Relaxed structures: Fm-3m Xe(100) on Fm-3m BaO(100)

4 cells of Xe(100) on 5 of BaO(100), with [01-1] along [01-3]; the film is strained by +0.8% and +0.8% in the plane and −0.6% along its normal. The learned potential PET-MAD placed the film on the substrate, for up to three pairs of terminations. DFT then relaxed up to 6 Å on each side of the interface, with the rest of the substrate held and the rest of the film rigid, and the same atoms of each slab alone.

The interface (Ba35O35Xe24), relaxed in r2SCAN+rVV10:
94
Lattice="3.9007 7.8013 0 -7.8013 3.9007 0 0 0 50.4" pbc="T T F"
Ba -3.901 3.9 7.387
Ba 0 3.9 7.387
Ba -3.901 7.8 7.387
Ba -0.001 7.8 7.387
Ba 3.9 7.8 7.387
O -1.955 1.942 7.525
O -5.856 5.843 7.525
O -1.955 5.843 7.525
O 1.946 5.843 7.525
O -1.955 9.743 7.525
O -0.007 0.004 10.059
Ba -1.947 1.954 10.117
O -3.908 3.905 10.059
O -0.007 3.905 10.059
Ba -5.848 5.855 10.117
Ba -1.947 5.855 10.117
Ba 1.953 5.855 10.117
O -3.908 7.806 10.059
O -0.007 7.806 10.059
Ba -1.947 9.755 10.117
Ba 0 0 12.897
O -1.95 1.95 12.897
Ba -3.901 3.901 12.897
Ba 0 3.901 12.897
O -5.851 5.851 12.897
O -1.95 5.851 12.897
O 1.95 5.851 12.897
Ba -3.901 7.801 12.897
Ba 0 7.801 12.897
O -1.95 9.752 12.897
O 0 0 15.655
Ba -1.95 1.95 15.655
O -3.901 3.901 15.655
O 0 3.901 15.655
Ba -5.851 5.851 15.655
Ba -1.95 5.851 15.655
Ba 1.95 5.851 15.655
O -3.901 7.801 15.655
O 0 7.801 15.655
Ba -1.95 9.752 15.655
Ba 0 0 18.413
O -1.95 1.95 18.413
Ba -3.901 3.901 18.413
Ba 0 3.901 18.413
O -5.851 5.851 18.413
O -1.95 5.851 18.413
O 1.95 5.851 18.413
Ba -3.901 7.801 18.413
Ba 0 7.801 18.413
O -1.95 9.752 18.413
Ba -1.95 1.95 21.197
Ba -5.851 5.848 21.192
Ba -1.945 5.849 21.193
Ba 1.95 5.854 21.193
Ba -1.945 9.755 21.194
O -7.798 3.899 21.281
O -3.898 3.904 21.283
O 0.006 3.902 21.279
O -3.898 7.803 21.258
O 0 7.801 21.283
O -1.937 1.963 23.785
O -5.844 5.863 23.789
O -1.945 5.857 23.792
O 1.962 5.867 23.791
O -1.936 9.758 23.792
Ba -3.893 3.908 23.928
Ba 0.008 3.896 23.922
Ba -3.897 7.804 23.896
Ba -0.002 7.803 23.928
Ba -3.901 11.699 23.925
Xe -2.116 1.822 27.467
Xe -5.947 3.858 27.519
Xe -0.135 5.73 27.52
Xe -3.995 7.749 27.705
Xe 0.842 2.834 30.606
Xe -3.036 4.765 30.614
Xe 2.804 6.764 30.611
Xe -1.073 8.69 30.625
Xe -2.061 1.865 33.682
Xe -5.962 3.816 33.682
Xe -0.111 5.766 33.682
Xe -4.011 7.716 33.682
Xe 0.865 2.841 36.723
Xe -3.036 4.791 36.723
Xe 2.815 6.741 36.723
Xe -1.086 8.692 36.723
Xe -2.072 1.86 39.816
Xe -5.972 3.81 39.816
Xe -0.121 5.76 39.816
Xe -4.022 7.71 39.816
Xe 0.857 2.83 42.964
Xe -3.044 4.781 42.964
Xe 2.807 6.731 42.964
Xe -1.094 8.681 42.964

The strained slab of Fm-3m Xe(100) alone (Xe24), relaxed in r2SCAN+rVV10:
24
Lattice="3.9007 7.8013 0 -7.8013 3.9007 0 0 0 28.8" pbc="T T F"
Xe -2.068 1.862 6.649
Xe -5.968 3.812 6.649
Xe -0.117 5.763 6.649
Xe -4.018 7.713 6.649
Xe 0.847 2.837 9.779
Xe -3.053 4.787 9.779
Xe 2.797 6.738 9.779
Xe -1.102 8.688 9.779
Xe -2.055 1.869 12.869
Xe -5.956 3.82 12.869
Xe -0.105 5.77 12.869
Xe -4.006 7.72 12.869
Xe 0.87 2.845 15.91
Xe -3.031 4.795 15.91
Xe 2.821 6.745 15.91
Xe -1.08 8.696 15.91
Xe -2.066 1.864 19.003
Xe -5.967 3.814 19.003
Xe -0.116 5.764 19.003
Xe -4.016 7.715 19.003
Xe 0.862 2.834 22.151
Xe -3.039 4.785 22.151
Xe 2.812 6.735 22.151
Xe -1.088 8.686 22.151
